Relaxed crystal structures

YbNiGa2 (Cmcm), relaxed in r2SCAN:
{"group": "Cmcm", "cell": {"a": 3.999, "b": 10.124, "c": 6.775}, "sites": [["Yb", "4c", 0, 0.061, 0.25], ["Ni", "4c", 0, 0.784, 0.25], ["Ga", "8f", 0, 0.3451, 0.0551]]}

Ti3NiGa2 (P-6m2), relaxed in r2SCAN:
{"group": "P-6m2", "cell": {"a": 4.358, "c": 5.54}, "sites": [["Ti", "2g", 0, 0, 0.2444], ["Ti", "1f", "2/3", "1/3", 0.5], ["Ni", "1c", "1/3", "2/3", 0], ["Ga", "1e", "2/3", "1/3", 0], ["Ga", "1d", "1/3", "2/3", 0.5]]}

V5NiGa2 (P-4m2), relaxed in r2SCAN:
{"group": "P-4m2", "cell": {"a": 4.669, "c": 4.769}, "sites": [["Ni", "1a", 0, 0, 0], ["V", "1d", 0, 0, 0.5], ["V", "4k", 0.2498, 0.5, 0.2584], ["Ga", "2g", 0, 0.5, 0.7559]]}

V2NiGa (Ama2), relaxed in r2SCAN:
{"group": "Ama2", "cell": {"a": 4.55, "b": 6.701, "c": 6.709}, "sites": [["V", "4a", 0, 0, 0.75], ["V", "4b", 0.25, 0.1129, 0.383], ["Ni", "4b", 0.25, 0.8655, 0.1378], ["Ga", "4b", 0.25, 0.7377, 0.5089]]}
